Relaxed surfaces of W2C (Pbcn)

Miller indices refer to the conventional cell with roughly a = 4.8 Å, b = 6.1 Å, c = 5.2 Å. A slab's termination, or an adsorbate's site, needn't be the most stable one. Unless it was free, the lattice is the bulk crystal's, which may come from another functional.

A (111) slab (16 C and 32 W atoms), relaxed in r2SCAN:
48
Lattice="7.0252 0 0 3.1652 7.0126 0 0 0 26.6205" pbc="T T F"
W 3.586 4.322 7.654
C 7.611 1.852 8.149
W 7.793 3.965 8.173
C 9.15 5.608 8.154
W 5.568 2.058 8.383
W 2.623 1.802 8.722
C 5.727 6.77 8.984
W 3.624 6.926 8.986
C 4.087 3.267 9.225
W 7.778 6.671 9.361
W 5.603 4.758 9.528
W 2.616 4.437 10.183
W 7.526 2.591 10.389
W 4.626 2.266 10.96
W 2.392 0.357 11.159
C 4.489 0.197 11.388
C 6.056 3.763 11.368
W 6.586 0.08 11.612
W 7.468 5.195 12
C 0.974 1.55 12.185
C 2.533 5.075 12.203
W 4.639 4.931 12.403
W 2.421 3.006 12.674
W 6.56 2.722 13.187
W 4.325 0.806 13.434
W 1.439 0.522 13.947
W 9.412 5.61 14.218
C 2.886 1.978 14.436
C 4.492 5.466 14.418
W 6.583 5.346 14.621
W 4.299 3.448 15.008
C 6.396 3.332 15.232
C 7.994 6.778 15.252
W 1.469 3.172 15.461
W 6.259 1.262 15.661
W 3.359 0.937 16.231
W 4.409 6.103 16.437
W 8.448 5.782 17.092
W 6.273 3.869 17.259
C 6.798 0.261 17.395
W 3.401 3.615 17.635
C 8.324 3.771 17.636
W 1.237 1.726 17.898
W 5.317 1.47 18.237
W 6.257 6.575 18.448
C 3.274 1.676 18.471
C 4.901 4.932 18.467
W 3.44 6.219 18.966

A (121) slab (20 C and 40 W atoms), relaxed in r2SCAN:
60
Lattice="7.0252 0 0 -0.6949 9.2645 0 0 0 26.1735" pbc="T T F"
C 3.386 8.796 7.547
C 5.738 2.773 8.317
C 3.767 5.114 8.265
W 5.459 0.706 8.413
W 1.717 5.132 8.53
W -0.055 7.786 8.475
W 3.612 2.994 8.579
W 2.612 0.329 8.677
W 0.775 2.661 8.746
W 3.828 7.23 8.705
W 5.774 4.825 8.757
C 0.229 6.107 9.591
C 5.376 8.371 9.588
W 5.556 2.686 10.619
W 3.652 5.001 10.571
W 1.75 7.332 10.562
W 0.439 0.35 10.665
C 2.551 0.181 10.771
C 0.632 2.466 10.753
W 3.937 9.206 10.948
W 2.727 2.282 11.014
W 0.74 4.575 11.007
W 5.818 6.832 10.957
C 2.189 5.775 11.925
C 4.146 3.498 11.959
W 2.39 0.008 12.892
W 0.453 2.365 12.87
W 5.573 4.716 12.913
W 3.629 6.992 12.912
C 5.713 6.816 13.086
C 3.783 9.076 13.088
W 4.617 1.91 13.261
W 2.712 4.262 13.303
W 0.775 6.619 13.281
W 5.866 8.899 13.261
C 0.976 0.852 14.248
C 6.044 3.129 14.215
W 2.425 2.052 15.166
W 0.438 4.345 15.16
W 5.559 6.685 15.226
W 3.678 9.06 15.216
C 2.533 4.161 15.42
C 0.614 6.445 15.403
W 2.727 6.277 15.509
W 6.539 1.626 15.602
W 4.634 3.941 15.554
W 0.72 8.559 15.611
C 2.936 0.52 16.582
C 4.119 7.52 16.586
W 4.416 1.802 17.416
W 2.39 3.966 17.427
W 0.553 6.298 17.496
W 5.667 8.661 17.469
W 1.449 1.495 17.644
W 6.578 3.633 17.595
W 2.525 8.105 17.699
W 4.731 5.921 17.76
C 6.424 1.513 17.909
C 4.453 3.854 17.856
C 6.109 7.095 18.626

A (112) slab (20 C and 40 W atoms), relaxed in r2SCAN:
60
Lattice="7.6939 0 0 1.9136 9.0913 0 0 0 25.2856" pbc="T T F"
W 7.506 6.938 7.71
C 1.93 6.405 7.838
C 5.609 6.3 8.049
W 1.317 4.443 8.06
W 3.991 3.097 8.256
W 5.602 0.501 8.426
C 1.975 2.496 8.416
C 6.002 2.57 8.376
W 2.073 8.327 8.626
W 3.748 5.78 8.776
W 6.401 4.556 8.995
W 7.822 2.125 9.34
W 2.774 0.924 9.556
W 6.058 7.367 9.895
W 8.784 6.181 10.047
C 4.705 0.295 10.223
C 0.898 0.35 10.234
W 2.51 3.622 10.391
W 5.158 2.366 10.586
C 3.011 5.638 10.745
C 6.831 5.61 10.777
W 8.571 8.967 10.974
W 3.527 7.658 11.088
W 7.564 3.826 11.627
W 4.915 5.162 11.557
W 1.311 1.375 12.015
W 3.963 0.154 12.194
C 1.813 3.397 12.377
C 5.658 3.386 12.394
W 7.353 6.663 12.546
W 2.255 5.412 12.739
C 3.949 8.688 12.891
C 7.795 8.677 12.909
W 3.731 2.829 13.092
W 6.382 1.608 13.271
W 4.693 6.912 13.729
W 2.044 8.248 13.658
W 6.081 4.416 14.198
W 1.036 3.107 14.312
C 6.597 6.436 14.541
C 2.777 6.464 14.508
W 2.536 0.617 14.7
W 7.097 8.452 14.895
C 6.796 2.633 15.051
C 2.989 2.687 15.063
W 8.518 5.893 15.239
W 3.55 4.707 15.39
W 4.919 2.059 15.73
W 7.566 0.858 15.946
W 3.206 7.518 16.291
W 5.86 6.294 16.509
W 7.535 3.747 16.66
C 1.692 0.413 16.91
C 5.719 0.487 16.869
W 2.092 2.482 16.86
W 5.617 8.978 17.029
C 3.999 5.774 17.236
W 8.291 7.631 17.226
C 7.677 5.669 17.447
W 2.102 5.136 17.575

A (102) slab (20 C and 40 W atoms), relaxed in r2SCAN:
60
Lattice="6.0794 0 0 0 10.7732 0 0 0 26.1368" pbc="T T F"
C 0.785 9.394 7.552
C 3.821 0.566 8.199
C 2.279 5.923 8.218
W 0.889 7.556 8.428
W 2.409 2.13 8.537
W 5.152 2.179 8.525
W 3.656 7.474 8.596
W 2.414 9.888 8.669
W 5.406 10.006 8.72
W 3.692 4.439 8.776
W 0.726 4.656 8.838
C 0.724 2.7 9.608
C 5.365 8.085 9.626
W 3.777 0.899 10.534
W 5.391 6.156 10.523
W 0.725 0.782 10.557
W 2.279 6.226 10.564
C 2.305 10.147 10.739
C 3.788 4.753 10.786
W 2.213 3.319 10.961
W 0.736 8.708 11.03
W 3.832 8.713 10.952
W 5.347 3.32 11.056
C 5.334 1.422 11.918
C 0.748 6.806 11.916
W 0.769 4.925 12.898
W 3.779 4.971 12.889
W 5.322 10.329 12.867
W 2.284 10.361 12.858
C 2.301 3.483 13.078
C 3.779 8.901 13.059
W 2.3 7.413 13.247
W 5.311 7.459 13.239
W 3.796 2.024 13.279
W 0.758 2.055 13.269
C 0.746 0.189 14.219
C 5.331 5.578 14.221
W 5.343 3.676 15.107
W 0.732 9.064 15.08
W 2.248 3.671 15.185
W 3.867 9.065 15.175
C 3.774 2.238 15.398
C 2.292 7.632 15.351
W 2.302 0.712 15.603
W 5.355 0.829 15.58
W 0.689 6.228 15.614
W 3.801 6.158 15.572
C 0.715 4.299 16.511
C 5.356 9.685 16.529
W 5.354 7.728 17.299
W 0.674 2.378 17.416
W 2.388 7.945 17.361
W 3.665 2.496 17.468
W 2.423 4.91 17.54
W 0.927 10.205 17.612
W 3.671 10.254 17.599
W 5.19 4.828 17.709
C 2.259 1.045 17.937
C 3.8 6.461 17.919
C 5.294 2.99 18.585

A (121) slab (20 C and 40 W atoms), relaxed in r2SCAN with the first 24 atoms held:
60
Lattice="7.0252 0 0 -0.6949 9.2645 0 0 0 25.287" pbc="T T F"
C 4.13 3.489 11.036
C 2.2 5.775 11.001
W 2.389 0.03 11.985
W 0.497 2.392 11.974
W 5.592 4.694 11.957
W 3.625 6.993 12.001
C 3.783 9.089 12.148
C 5.713 6.803 12.183
W 0.776 6.597 12.346
W 5.871 8.899 12.329
W 4.598 1.933 12.373
W 2.668 4.235 12.357
C 0.965 0.852 13.33
C 6.06 3.137 13.295
W 2.427 2.057 14.251
W 0.459 4.355 14.295
W 5.555 6.657 14.279
W 3.662 9.019 14.267
C 0.618 6.451 14.441
C 2.548 4.165 14.476
W 4.636 3.959 14.639
W 2.706 6.261 14.623
W 6.528 1.597 14.651
W 0.738 8.56 14.667
C 3.773 5.107 7.313
C 5.729 2.778 7.374
W -0.047 7.891 7.527
W 5.424 0.751 7.599
W 3.596 2.987 7.618
W 1.719 5.116 7.589
W 2.683 0.296 7.83
W 0.772 2.595 7.822
W 5.782 4.81 7.835
W 3.785 7.157 7.917
C 0.233 6.147 8.604
C 5.333 8.354 8.661
W 3.656 5.02 9.645
W 1.759 7.322 9.627
W 0.437 0.35 9.718
W 5.553 2.677 9.681
C 0.63 2.467 9.841
C 2.551 0.173 9.866
W 5.826 6.833 10.03
W 3.947 9.205 10.048
W 2.726 2.276 10.089
W 0.744 4.58 10.052
C 2.948 0.504 15.598
C 4.099 7.502 15.639
W 4.42 1.756 16.519
W 5.598 8.641 16.545
W 2.421 3.927 16.568
W 0.532 6.317 16.647
W 1.469 1.411 16.702
W 6.587 3.581 16.764
W 4.685 5.923 16.812
W 2.553 8.205 16.794
C 4.48 3.815 16.939
C 6.436 1.474 16.967
C 0.975 4.714 17.709
C 6.021 7.101 17.712

A (212) slab (28 C and 56 W atoms), relaxed in r2SCAN:
84
Lattice="7.0252 0 0 3.1652 12.6513 0 0 0 26.5884" pbc="T T F"
C 3.785 8.141 7.593
W 8.791 8.368 7.746
C 7.199 9.723 7.672
W 3.615 3.569 8.002
W 5.769 8.223 8.059
C 2.154 4.941 8.209
W 8.507 11.226 8.36
W 7.809 3.363 8.605
C 5.758 6.275 8.758
W 3.666 6.363 8.753
W 5.925 10.873 8.925
C 0.624 1.335 9.047
W 7.808 6.27 9.133
W 5.592 1.449 9.162
W 3.686 9.403 9.393
W 2.649 1.388 9.605
W 5.619 4.445 9.748
C 4.146 2.899 9.759
W 7.747 9.175 10
C 9.211 10.722 10.158
W 3.631 12.302 10.297
W 2.627 4.246 10.452
C 5.707 12.183 10.564
W 5.57 7.358 10.739
W 7.794 12.172 10.81
C 7.664 7.259 10.978
W 7.506 2.533 11.092
W 2.734 7.188 11.22
C 4.126 8.777 11.366
W 5.562 10.31 11.554
W 4.616 2.364 11.697
C 6.054 3.906 11.775
W 7.473 5.443 12.029
W 2.678 10.133 12.104
C 2.541 5.373 12.255
W 2.404 0.582 12.378
W 4.638 5.285 12.508
C 4.491 0.488 12.677
W 7.508 8.374 12.793
W 6.591 0.391 12.905
C 0.966 1.97 13.075
W 2.424 3.49 13.222
W 4.601 8.196 13.366
C 6.059 9.715 13.513
W 7.46 11.294 13.684
W 6.543 3.312 13.796
C 9.56 11.198 13.912
W 2.387 6.4 14.081
W 4.621 11.103 14.21
C 4.484 6.312 14.334
W 4.347 1.552 14.484
W 6.578 6.243 14.56
C 7.997 7.78 14.814
W 2.41 9.321 14.892
W 1.463 1.376 15.035
C 2.899 2.908 15.222
W 4.292 4.498 15.368
W 6.544 9.153 15.496
C 6.386 4.426 15.611
W 1.455 4.328 15.849
W 9.422 12.165 15.779
C 4.483 12.154 16.024
W 4.398 7.439 16.137
W 6.559 12.035 16.291
C 4.84 0.963 16.43
W 6.303 2.51 16.589
W 8.431 7.24 16.841
C 2.879 8.786 16.83
W 4.376 10.297 16.984
W 3.339 2.282 17.196
W 8.458 10.237 17.426
W 6.243 5.416 17.455
C 6.401 10.351 17.541
W 1.1 0.812 17.664
W 3.359 5.323 17.836
C 8.292 5.41 17.83
W 6.241 8.322 17.984
W 5.544 0.459 18.228
C 4.871 6.745 18.38
W 1.257 3.463 18.529
W 3.411 8.117 18.586
W 5.26 3.317 18.842
C 6.851 1.962 18.916
C 3.24 3.545 18.995

A (221) slab (24 C and 48 W atoms), relaxed in r2SCAN:
72
Lattice="7.6939 0 0 -2.8901 11.0614 0 0 0 26.4561" pbc="T T F"
W 2.503 10.406 7.711
C -2.123 9.109 8.531
C 1.945 0.799 8.631
C 6.007 0.951 8.705
C 1.729 8.89 8.684
W -0.164 9.884 8.705
W 3.931 1.458 8.81
W -1.427 7.249 8.768
W 3.73 8.316 9.223
W -2.766 10.985 9.209
W 2.505 5.445 9.279
W 1.307 2.618 9.36
W 6.406 2.235 10.287
W -0.144 4.97 10.339
W 1.025 7.763 10.256
W 2.237 10.535 10.332
C 5.66 4.15 10.463
C 1.804 4.179 10.637
C 2.944 6.913 10.583
C -0.902 6.912 10.66
W 3.76 3.321 10.756
W 2.565 0.551 10.866
W 4.874 6.022 10.88
W -1.643 8.881 10.89
W 7.576 0.049 12.013
W 3.507 8.377 12.02
W 1.088 2.825 12.08
W 2.198 5.623 12.088
C 6.831 2.003 12.328
C 3.034 2.051 12.314
C -1.081 10.314 12.364
C 2.777 10.309 12.381
W 0.84 9.488 12.634
W 4.926 1.191 12.701
W 6.082 3.948 12.671
W -0.34 6.678 12.657
W 2.253 0.735 13.799
W 3.526 3.466 13.785
W 4.682 6.222 13.755
W -1.816 8.986 13.822
C -1.121 5.362 14.142
C 2.776 5.41 14.128
C 0.104 8.161 14.092
C 3.94 8.165 14.075
W -0.284 1.791 14.368
W 0.826 4.588 14.376
W 2.031 7.365 14.443
W 3.211 10.097 14.436
W 4.733 1.392 15.576
W -0.651 6.862 15.59
W 0.667 9.594 15.566
W 5.848 4.092 15.7
C 2.815 0.502 15.796
C 0.11 3.235 15.819
C 6.664 0.5 15.873
C 3.948 3.263 15.993
W 2.057 2.443 16.117
W 4.481 7.94 16.124
W 3.202 5.178 16.169
W -2.002 10.711 16.2
W 0.606 4.795 17.096
W 7.103 1.969 17.177
W 1.79 7.49 17.247
W 2.987 10.159 17.233
W 5.677 5.956 17.646
W 3.341 0.165 17.688
C 3.6 6.462 17.751
C -0.032 6.614 17.825
W -0.813 8.591 17.751
C 4.989 9.585 17.772
C 1.147 9.366 17.925
W 4.214 8.069 18.746

A (100) slab (12 C and 24 W atoms), relaxed in r2SCAN:
36
Lattice="5.2075 0 0 0 6.0794 0 0 0 28.8866" pbc="T T F"
C 1.367 2.3 7.606
W 0.457 0.821 8.593
W 0.364 3.75 8.618
W 3.028 2.436 8.685
W 3.168 5.175 8.682
C 3.871 0.752 9.663
C 1.314 5.33 9.663
W 2.168 0.767 10.905
W 4.792 2.26 10.872
W 2.172 3.8 10.868
W 4.8 5.324 10.931
C 1.296 2.294 12.088
C 3.908 3.785 12.084
W 0.408 0.727 13.215
W 3.023 5.347 13.222
W 3.032 2.297 13.278
W 0.424 3.781 13.287
C 3.903 0.738 14.445
C 1.305 5.342 14.442
W 4.784 2.298 15.6
W 2.175 3.782 15.609
W 2.185 0.732 15.665
W 4.8 5.352 15.671
C 1.299 2.294 16.803
C 3.911 3.785 16.798
W 0.407 0.755 17.955
W 3.036 2.279 18.018
W 0.416 3.82 18.014
W 3.039 5.312 17.982
C 3.893 0.75 19.224
C 1.336 5.328 19.224
W 2.04 0.904 20.204
W 2.18 3.643 20.202
W 4.844 2.33 20.269
W 4.751 5.258 20.294
C 3.841 3.78 21.281

A (102) slab (20 C and 40 W atoms), relaxed in r2SCAN with the first 24 atoms held:
60
Lattice="6.0794 0 0 0 10.7732 0 0 0 25.2108" pbc="T T F"
C 5.343 3.952 11.003
C 0.737 9.339 11.003
W 5.33 2.062 11.929
W 0.749 7.448 11.929
W 2.29 2.111 11.956
W 3.789 7.498 11.956
C 3.776 0.629 12.142
C 2.303 6.016 12.142
W 3.789 4.534 12.329
W 2.29 9.921 12.329
W 0.749 4.583 12.356
W 5.33 9.97 12.356
C 0.737 2.693 13.282
C 5.343 8.08 13.282
W 0.749 0.803 14.208
W 3.789 0.853 14.235
W 2.29 6.239 14.235
W 5.33 6.19 14.208
C 3.776 4.757 14.422
C 2.303 10.144 14.422
W 2.29 3.276 14.608
W 5.33 3.325 14.636
W 0.749 8.711 14.636
W 3.789 8.662 14.608
C 3.782 3.067 7.256
C 2.297 8.454 7.256
W 2.403 4.633 7.618
W 5.139 4.692 7.577
W 3.677 10.02 7.618
W 0.94 10.078 7.577
W 2.371 1.598 7.822
W 3.708 6.985 7.822
W 5.342 1.823 7.911
W 0.737 7.209 7.911
C 0.716 5.232 8.662
C 5.363 10.619 8.662
W 0.716 3.302 9.606
W 3.805 3.377 9.62
W 5.364 8.689 9.606
W 2.274 8.764 9.62
C 2.301 1.889 9.842
C 3.779 7.276 9.842
W 3.864 0.473 10.025
W 2.215 5.859 10.025
W 0.743 0.449 10.1
W 5.337 5.836 10.1
C 5.342 1.42 15.572
C 0.737 6.807 15.572
W 0.664 4.901 16.471
W 3.655 5.03 16.503
W 5.415 10.288 16.471
W 2.424 10.417 16.503
W 3.657 2.024 16.611
W 2.423 7.41 16.611
W 0.865 1.952 16.763
W 5.215 7.338 16.763
C 2.238 3.564 16.954
C 3.842 8.951 16.954
C 0.8 0.136 17.642
C 5.279 5.523 17.642

A (221) slab (24 C and 48 W atoms), relaxed in r2SCAN:
72
Lattice="7.6939 0 0 -2.8901 11.0614 0 0 0 24.1576" pbc="T T F"
C 3.673 1.644 7.47
C 4.98 4.429 7.504
W 0.156 8.181 7.535
C -0.128 1.59 7.594
W 5.679 2.43 7.643
C 1.209 4.46 7.571
W 1.39 10.737 7.574
W -0.677 5.189 7.703
W 1.752 0.931 8.095
W 3.022 3.6 8.071
W -2.134 9.055 8.055
W 4.229 6.233 8.189
W 6.824 0.338 9.147
W 0.358 3.124 9.102
W 1.672 5.873 9.127
W 2.757 8.622 9.189
C 0.851 7.804 9.412
C 4.698 7.824 9.442
C -1.858 10.582 9.428
C 2.004 10.581 9.467
W 4.162 1.479 9.746
W 5.412 4.19 9.729
W -1.061 6.931 9.695
W 0.071 9.781 9.789
W 2.771 3.72 10.843
W 1.595 0.965 10.909
W 3.971 6.478 10.919
W 5.111 9.271 10.908
C 0.847 2.912 11.174
C 4.691 2.893 11.234
C 2.016 5.657 11.194
C 5.875 5.661 11.209
W 6.621 2.067 11.453
W 1.29 7.607 11.494
W 2.552 10.354 11.477
W 0.108 4.833 11.556
W -0.108 9.877 12.602
W 3.963 1.581 12.705
W 5.142 4.355 12.681
W -1.29 7.102 12.664
C 5.893 0.755 12.924
C 1.818 9.049 12.948
C 2.044 0.736 12.984
C -2.016 9.053 12.963
W 1.296 2.683 13.249
W 2.583 5.438 13.25
W 3.723 8.232 13.239
W -2.771 10.989 13.314
W 6.422 2.169 14.412
W -0.071 4.929 14.369
W 2.282 10.519 14.428
W 1.061 7.779 14.462
C 1.858 4.128 14.73
C 5.69 4.129 14.69
C -0.851 6.906 14.745
C 2.996 6.885 14.716
W 3.76 3.31 15.011
W 4.937 6.088 14.969
W -1.672 8.836 15.03
W 2.532 0.525 15.055
W 3.465 8.476 15.968
W 7.562 0.048 16.087
W 1.138 2.717 16.063
W 2.134 5.654 16.102
W 4.905 1.218 16.515
W 0.677 9.52 16.454
C 3.018 2.058 16.564
W 6.304 3.972 16.584
W -0.156 6.528 16.623
C -1.209 10.249 16.586
C 6.911 2.004 16.687
C 2.714 10.281 16.654

A (122) slab (24 C and 48 W atoms), relaxed in r2SCAN:
72
Lattice="8.0048 0 0 3.3877 10.2267 0 0 0 26.2642" pbc="T T F"
W 6.062 1.084 7.659
C 7.745 2.103 7.983
C 8.077 9.776 7.957
W 9.809 8.582 8.265
W 8.93 5.769 8.495
W 3.12 0.802 8.58
C 2.658 6.74 8.825
W 1.231 3.081 8.911
C 5.307 9.411 8.918
W 7.051 8.247 8.964
W 0.144 0.289 9.147
W 5.877 5.598 9.453
C 4.798 3.886 9.745
W 4.229 7.794 9.749
W 6.558 2.684 9.762
C 7.704 6.462 9.913
W 3.162 5.146 10.127
W 8.744 10.22 10.092
W 3.689 2.325 10.645
W 9.389 7.458 10.702
C 7.117 0.938 10.826
C 1.98 3.509 10.816
W 8.265 4.719 11.005
W 5.933 9.856 11.043
W 0.833 1.9 11.572
W 6.558 7.061 11.615
C 4.784 8.226 11.739
C 4.275 0.599 11.796
W 5.433 4.324 11.924
W 11.109 9.482 11.986
W 6.005 1.551 12.522
W 3.67 6.615 12.486
C 7.11 5.327 12.682
C 9.995 7.859 12.703
W 2.527 3.999 12.82
W 8.247 9.05 12.821
W 3.146 1.177 13.443
W 8.865 6.228 13.444
C 1.398 2.368 13.561
C 4.283 4.9 13.582
W 5.388 8.676 13.742
W 7.723 3.611 13.778
W 0.284 0.745 14.279
W 5.959 5.902 14.34
C 6.608 2.001 14.525
C 7.118 9.628 14.468
W 4.835 3.166 14.649
W 10.56 8.326 14.693
W 5.46 0.371 15.221
W 3.128 5.508 15.259
C 9.412 6.718 15.449
C 4.275 9.289 15.438
W 2.004 2.769 15.562
W 7.703 7.901 15.619
W 8.23 5.081 16.137
W 2.649 0.006 16.173
C 3.689 3.764 16.351
W 7.163 2.433 16.515
C 6.595 6.341 16.52
W 4.834 7.542 16.502
W 5.515 4.628 16.811
W 11.248 9.937 17.117
C 6.086 0.816 17.347
W 4.342 1.98 17.3
C 8.734 3.487 17.439
W 10.161 7.146 17.353
W 8.273 9.424 17.685
W 2.463 4.458 17.769
W 1.583 1.644 17.999
C 3.315 0.451 18.308
C 3.648 8.124 18.281
W 5.331 9.143 18.606

A (110) slab (12 C and 24 W atoms), relaxed in r2SCAN:
36
Lattice="5.2075 0 0 0 7.6939 0 0 0 25.0181" pbc="T T F"
W 2.996 1.505 7.61
W 4.815 5.352 7.61
C 1.178 0.833 8.024
C 1.426 4.68 8.024
W 0.53 2.809 8.425
W 2.074 6.656 8.425
W 4.831 0.093 9.192
W 2.98 3.94 9.192
C 3.926 2.022 9.273
C 3.885 5.869 9.273
W 2.178 1.241 10.212
W 0.426 5.088 10.212
W 4.804 2.564 11.079
W 3.007 6.411 11.079
W 2.176 3.738 12.049
W 0.427 7.585 12.049
C 1.291 1.832 12.05
C 1.313 5.678 12.05
W 3.031 1.066 12.969
C 3.917 2.972 12.968
W 4.78 4.913 12.969
C 3.895 6.819 12.968
W 0.404 2.239 13.939
W 2.2 6.086 13.939
W 3.03 3.563 14.806
W 4.781 7.41 14.806
C 1.281 2.781 15.745
C 1.322 6.628 15.745
W 2.227 0.864 15.826
W 0.376 4.711 15.826
W 4.678 1.995 16.593
W 3.133 5.842 16.593
C 3.782 0.124 16.994
C 4.03 3.971 16.994
W 2.211 3.298 17.408
W 0.393 7.145 17.408
